Relaxed structures from a DFT study of the reaction PH3(g) → PH2* + H* (dissociative adsorption) at the two atoms of one dimer (bare Ge and bare Ge) on clean Ge0.875Sn0.125(001)-2×1, strained to the lattice of Ge (−1.9%)

They can include metastable forms and reference structures, such as a clean host or a free molecule. Learned potentials proposed many of the starting structures, and made any amorphous part.

A slab (Ge99H35PSn13), relaxed in r2SCAN+rVV10 with the first 64 atoms held:
148
Lattice="16.001 0 0 0 16.001 0 0 0 25" pbc="T T F"
H 14.001 0.708 6
H 14.001 3.292 6
H 14.001 4.708 6
H 14.001 7.292 6
H 2 0.843 6.119
H 6 0.843 6.119
H 10.001 0.843 6.119
H 2 3.157 6.119
H 6 3.157 6.119
H 10.001 3.157 6.119
H 2 4.844 6.119
H 6 4.844 6.119
H 10.001 4.844 6.119
H 2 7.157 6.119
H 6 7.157 6.119
H 10.001 7.157 6.119
H 2 8.844 6.119
H 6 8.844 6.119
H 10.001 8.844 6.119
H 14.001 8.844 6.119
H 2 11.157 6.119
H 6 11.157 6.119
H 10.001 11.157 6.119
H 14.001 11.157 6.119
H 2 12.844 6.119
H 6 12.844 6.119
H 10.001 12.844 6.119
H 14.001 12.844 6.119
H 2 15.158 6.119
H 6 15.158 6.119
H 10.001 15.158 6.119
H 14.001 15.158 6.119
Ge 2 2 7.136
Ge 6 2 7.136
Ge 10.001 2 7.136
Sn 14.001 2 7.136
Ge 2 6 7.136
Ge 6 6 7.136
Ge 10.001 6 7.136
Sn 14.001 6 7.136
Ge 2 10.001 7.136
Ge 6 10.001 7.136
Ge 10.001 10.001 7.136
Ge 14.001 10.001 7.136
Ge 2 14.001 7.136
Ge 6 14.001 7.136
Ge 10.001 14.001 7.136
Ge 14.001 14.001 7.136
Ge 0 2 8.596
Sn 4 2 8.596
Ge 8.001 2 8.596
Ge 12.001 2 8.596
Sn 0 6 8.596
Ge 4 6 8.596
Ge 8.001 6 8.596
Ge 12.001 6 8.596
Ge 0 10.001 8.596
Ge 4 10.001 8.596
Ge 8.001 10.001 8.596
Ge 12.001 10.001 8.596
Ge 0 14.001 8.596
Ge 4 14.001 8.596
Ge 8.001 14.001 8.596
Ge 12.001 14.001 8.596
Ge 8.013 0.006 10.025
Ge 12.04 0.002 10.034
Ge 15.942 -0.001 10.004
Ge 7.842 4.006 9.991
Ge 12.037 3.99 10.005
Ge 4.041 7.997 10.018
Ge 12.003 8.005 9.997
Ge 4.023 12.007 9.997
Ge 7.986 12.005 10
Ge 12.049 11.996 10.007
Ge 15.975 12.001 10.019
Ge 15.954 3.899 10.123
Ge 3.956 4.098 10.113
Ge 0.11 8.108 10.078
Sn 7.994 7.986 10.198
Sn 4.088 15.904 10.286
Ge 10.028 11.975 11.339
Ge 2.088 8.041 11.447
Ge 1.999 12.019 11.384
Ge 10.023 15.953 11.381
Ge 13.951 3.868 11.537
Ge 1.942 4.006 11.475
Sn 9.928 3.996 11.514
Ge 14.007 12.04 11.528
Ge 6.007 12.084 11.479
Ge 1.844 15.992 11.496
Ge 14.007 15.999 11.538
Ge 5.924 4.023 11.566
Ge 10.163 8.027 11.569
Sn 14.044 8.096 11.607
Ge 5.876 7.936 11.657
Ge 6.225 15.988 11.736
Ge 10.031 13.948 12.723
Ge 2.052 10.052 12.844
Ge 10.135 10.072 12.841
Ge 1.953 13.993 12.841
Ge 9.995 1.82 12.94
Ge 1.926 1.99 12.859
Ge 1.965 6.026 12.852
Ge 5.929 2.045 13.044
Ge 10.08 6.102 13.048
Ge 14.01 14.012 12.979
Ge 13.961 1.947 13.06
Ge 5.892 5.961 13.105
Ge 14.035 10.179 13.148
Ge 6.095 13.955 13.105
Sn 13.99 5.871 13.23
Sn 6.047 10.063 13.167
Ge 11.92 14.143 14.274
Ge 3.872 1.888 14.379
Ge 0.021 2.128 14.445
Ge 0.136 10.166 14.426
Ge 8.214 13.788 14.392
Ge 0.027 13.863 14.411
Ge 3.929 14.074 14.365
Ge 11.918 1.849 14.471
Ge 3.852 6.133 14.455
Ge 11.976 9.972 14.453
Ge 8.311 10.227 14.502
Ge 0.192 5.84 14.594
Ge 3.854 9.888 14.582
Sn 7.968 2.147 14.715
Sn 8 5.918 14.724
Ge 11.89 6.136 14.739
Ge 2.993 3.989 15.221
Ge 1.007 8.022 15.284
Ge 2.954 12.021 15.264
Ge 9.078 15.883 15.289
Ge 0.865 15.988 15.257
Ge 10.991 3.967 15.392
Ge 9.137 8.153 15.418
Ge 11.204 12.089 15.438
Ge 11.496 15.904 16.026
Ge 0.67 3.928 16.131
Ge 3.364 7.979 16.113
Ge 0.576 12.029 16.063
Ge 11.521 8.168 16.183
Ge 8.741 12.069 16.159
Sn 3.426 15.974 16.257
Ge 8.734 4.001 16.445
H 13.936 12.161 17.196
P 12.537 12.177 17.418
H 12.395 11.111 18.327
H 12.403 13.29 18.271

A slab (Ge99H35PSn13), relaxed in r2SCAN+rVV10 with the first 64 atoms held:
148
Lattice="16.001 0 0 0 16.001 0 0 0 25" pbc="T T F"
H 14.001 0.708 6
H 14.001 3.292 6
H 14.001 4.708 6
H 14.001 7.292 6
H 2 0.843 6.119
H 6 0.843 6.119
H 10.001 0.843 6.119
H 2 3.157 6.119
H 6 3.157 6.119
H 10.001 3.157 6.119
H 2 4.844 6.119
H 6 4.844 6.119
H 10.001 4.844 6.119
H 2 7.157 6.119
H 6 7.157 6.119
H 10.001 7.157 6.119
H 2 8.844 6.119
H 6 8.844 6.119
H 10.001 8.844 6.119
H 14.001 8.844 6.119
H 2 11.157 6.119
H 6 11.157 6.119
H 10.001 11.157 6.119
H 14.001 11.157 6.119
H 2 12.844 6.119
H 6 12.844 6.119
H 10.001 12.844 6.119
H 14.001 12.844 6.119
H 2 15.158 6.119
H 6 15.158 6.119
H 10.001 15.158 6.119
H 14.001 15.158 6.119
Ge 2 2 7.136
Ge 6 2 7.136
Ge 10.001 2 7.136
Sn 14.001 2 7.136
Ge 2 6 7.136
Ge 6 6 7.136
Ge 10.001 6 7.136
Sn 14.001 6 7.136
Ge 2 10.001 7.136
Ge 6 10.001 7.136
Ge 10.001 10.001 7.136
Ge 14.001 10.001 7.136
Ge 2 14.001 7.136
Ge 6 14.001 7.136
Ge 10.001 14.001 7.136
Ge 14.001 14.001 7.136
Ge 0 2 8.596
Sn 4 2 8.596
Ge 8.001 2 8.596
Ge 12.001 2 8.596
Sn 0 6 8.596
Ge 4 6 8.596
Ge 8.001 6 8.596
Ge 12.001 6 8.596
Ge 0 10.001 8.596
Ge 4 10.001 8.596
Ge 8.001 10.001 8.596
Ge 12.001 10.001 8.596
Ge 0 14.001 8.596
Ge 4 14.001 8.596
Ge 8.001 14.001 8.596
Ge 12.001 14.001 8.596
Ge 8.011 0.004 10.024
Ge 12.045 0.004 10.031
Ge 15.936 0 10.007
Ge 7.838 4.005 9.992
Ge 12.031 3.983 10.005
Ge 4.052 7.999 10.018
Ge 11.994 8.007 9.979
Ge 4.023 12.007 10.001
Ge 7.979 12.004 10.003
Ge 12.036 11.991 10.013
Ge 15.974 12.001 10.017
Ge 15.96 3.898 10.119
Ge 3.966 4.103 10.118
Ge 0.124 8.109 10.079
Sn 7.995 7.989 10.207
Sn 4.084 15.907 10.285
Ge 1.995 12.029 11.383
Ge 10.015 11.95 11.356
Ge 10.029 15.936 11.369
Ge 1.84 0 11.495
Sn 9.923 3.941 11.514
Ge 13.953 3.854 11.523
Ge 1.945 4.015 11.474
Ge 2.1 8.049 11.453
Ge 6.003 12.078 11.492
Ge 13.998 12.051 11.521
Ge 14.002 15.999 11.546
Ge 5.931 4.058 11.582
Ge 10.184 8.004 11.567
Sn 14.035 8.101 11.577
Ge 6.219 0.001 11.734
Ge 5.873 7.943 11.669
Ge 10.01 13.933 12.721
Ge 2.05 10.065 12.847
Ge 1.937 14.004 12.841
Ge 1.919 1.999 12.857
Ge 1.976 6.032 12.86
Ge 10.056 10.048 12.862
Ge 9.967 1.768 12.966
Ge 5.916 2.063 13.037
Ge 10.042 6.057 12.999
Ge 13.994 14.009 12.987
Ge 13.95 1.951 13.067
Ge 5.952 5.986 13.147
Ge 14.058 10.174 13.124
Ge 6.064 13.969 13.094
Sn 14.029 5.874 13.185
Sn 6.071 10.066 13.198
Ge 11.914 14.148 14.305
Ge 3.864 1.886 14.378
Ge 0.015 2.123 14.443
Ge 11.991 10.085 14.433
Ge 0.139 10.167 14.439
Ge 0.012 13.853 14.415
Ge 8.183 13.873 14.367
Ge 3.909 14.068 14.363
Ge 11.902 1.814 14.476
Ge 3.876 6.132 14.453
Ge 0.195 5.831 14.604
Ge 3.859 9.89 14.584
Ge 8.313 10.076 14.593
Sn 7.917 2.217 14.749
Ge 11.888 5.961 14.653
Sn 8.086 6.222 14.735
Ge 3 3.994 15.22
Ge 1.01 8.015 15.282
Ge 2.936 12.011 15.262
Ge 10.973 12.118 15.275
Ge 0.851 15.979 15.257
Ge 9.049 15.961 15.288
Ge 10.885 3.884 15.402
Ge 11.048 8.095 15.588
Ge 0.673 3.916 16.134
Ge 3.361 7.976 16.102
Ge 0.555 12.031 16.085
Ge 8.637 12.089 16.072
Ge 11.473 15.902 16.063
Ge 8.627 8.316 16.341
Sn 3.413 15.97 16.257
Ge 8.657 4.147 16.39
H 13.805 8.186 17.42
P 12.404 8.24 17.576
H 12.269 9.405 18.357
H 12.212 7.241 18.551
